Relaxed structures from a DFT study of the gas-phase protolysis Ir(CH2CHCH2)(CO)3 + N2H4 → Ir(NH2NH)(CO)3 + CH3CHCH2

They can include metastable forms and fragments. Learned potentials proposed many of the starting structures.

The products' complex (6 C, 9 H, 1 Ir, 2 N and 3 O atoms, singlet), relaxed in ωB97X-D3(BJ):
21
pbc="F F F"
Ir -0.492 0.747 0.338
C -1.424 -1.176 0.088
H -2.506 -1.181 0.254
H -0.883 -1.949 0.643
C -0.902 -0.76 -1.184
H -1.644 -0.375 -1.895
C 0.272 -1.435 -1.855
H 0.709 -0.786 -2.63
H -0.061 -2.366 -2.347
C -0.555 1.269 2.219
O -0.545 1.527 3.329
C -2.101 1.659 -0.17
O -3.075 2.175 -0.461
C 0.742 1.951 -0.637
O 1.429 2.615 -1.25
N 1.17 -0.38 0.863
H 0.961 -0.916 1.702
H 1.052 -1.673 -1.121
N 2.337 0.419 1.091
H 2.36 0.813 2.03
H 3.153 -0.177 0.994
